Relaxed structures: Fr4ZnP2

One point defect at a time was put into Fr4ZnP2: Zn vacancy; P-on-Zn antisite; Fr vacancy (6-fold site). The perfect cell has 28 atoms. Its lattice was held, and the atoms relaxed.

A neutral Zn vacancy in Fr4ZnP2 (R-3m), 28-atom cell, spin-polarized, relaxed in r2SCAN:
{"group": "R-3m", "cell": {"a": 12.587, "c": 27.787}, "sites": [["Fr", "6c", 0, 0, 0.2107], ["Fr", "6c", 0, 0, 0.3727], ["Fr", "18h", 0.0043, 0.5021, 0.208], ["Fr", "18h", 0.0095, 0.5047, 0.6239], ["P", "6c", 0, 0, 0.0863], ["P", "18h", 0.0016, 0.5008, 0.9209], ["Zn", "9e", 0, 0.5, 0]]}

A neutral Zn vacancy in Fr4ZnP2 (R-3m), 28-atom cell, spin-polarized, relaxed in PBEsol:
{"group": "R-3m", "cell": {"a": 12.301, "c": 27.364}, "sites": [["Fr", "6c", 0, 0, 0.2104], ["Fr", "6c", 0, 0, 0.3756], ["Fr", "18h", 0.0008, 0.5004, 0.7915], ["Fr", "18h", 0.0122, 0.5061, 0.624], ["P", "6c", 0, 0, 0.0834], ["P", "18h", 0.0009, 0.5005, 0.9198], ["Zn", "9e", 0, 0.5, 0]]}

A neutral P-on-Zn antisite in Fr4ZnP2 (R-3m), 28-atom cell, spin-polarized, relaxed in r2SCAN:
{"group": "R-3m", "cell": {"a": 12.587, "c": 27.787}, "sites": [["Fr", "6c", 0, 0, 0.2113], ["Fr", "6c", 0, 0, 0.375], ["Fr", "18h", 0.0023, 0.5011, 0.2086], ["Fr", "18h", 0.0058, 0.5029, 0.6244], ["P", "3a", 0, 0, 0], ["P", "6c", 0, 0, 0.0801], ["P", "18h", 0, 0.5, 0.0793], ["Zn", "9e", 0, 0.5, 0]]}

A neutral P-on-Zn antisite in Fr4ZnP2 (R-3m), 28-atom cell, spin-polarized, relaxed in PBEsol:
{"group": "R-3m", "cell": {"a": 12.301, "c": 27.364}, "sites": [["Fr", "6c", 0, 0, 0.2112], ["Fr", "6c", 0, 0, 0.3758], ["Fr", "18h", 0.0019, 0.5009, 0.2087], ["Fr", "18h", 0.0058, 0.5029, 0.6242], ["P", "3a", 0, 0, 0], ["P", "6c", 0, 0, 0.081], ["P", "18h", 0.0002, 0.5001, 0.9196], ["Zn", "9e", 0, 0.5, 0]]}

A neutral Fr vacancy (6-fold site) in Fr4ZnP2 (R-3m), 28-atom cell, relaxed in r2SCAN:
{"group": "R3m", "cell": {"a": 12.587, "c": 27.787}, "sites": [["Fr", "3a", 0, 0, 0.2075], ["Fr", "3a", 0, 0, 0.6261], ["Fr", "3a", 0, 0, 0.7914], ["Fr", "9b", 0.1683, 0.3366, 0.7114], ["Fr", "9b", 0.1694, 0.3389, 0.5435], ["Fr", "9b", 0.1737, 0.3475, 0.9611], ["Fr", "9b", 0.1819, 0.3638, 0.12], ["P", "3a", 0, 0, 0.0798], ["P", "3a", 0, 0, 0.9218], ["P", "9b", 0.1689, 0.3377, 0.2527], ["P", "9b", 0.173, 0.3459, 0.4113], ["Zn", "3a", 0, 0, 0.0007], ["Zn", "9b", 0.1681, 0.3363, 0.3322]]}

A neutral Fr vacancy (6-fold site) in Fr4ZnP2 (R-3m), 28-atom cell, relaxed in PBEsol:
{"group": "R3m", "cell": {"a": 12.301, "c": 27.364}, "sites": [["Fr", "3a", 0, 0, 0.2079], ["Fr", "3a", 0, 0, 0.6255], ["Fr", "3a", 0, 0, 0.7918], ["Fr", "9b", 0.1679, 0.3357, 0.7113], ["Fr", "9b", 0.1691, 0.3383, 0.5435], ["Fr", "9b", 0.1731, 0.3461, 0.9602], ["Fr", "9b", 0.1809, 0.3619, 0.1199], ["P", "3a", 0, 0, 0.0814], ["P", "3a", 0, 0, 0.921], ["P", "9b", 0.1686, 0.3371, 0.2517], ["P", "9b", 0.1728, 0.3456, 0.4127], ["Zn", "3a", 0, 0, 0.0011], ["Zn", "9b", 0.168, 0.3359, 0.3324]]}
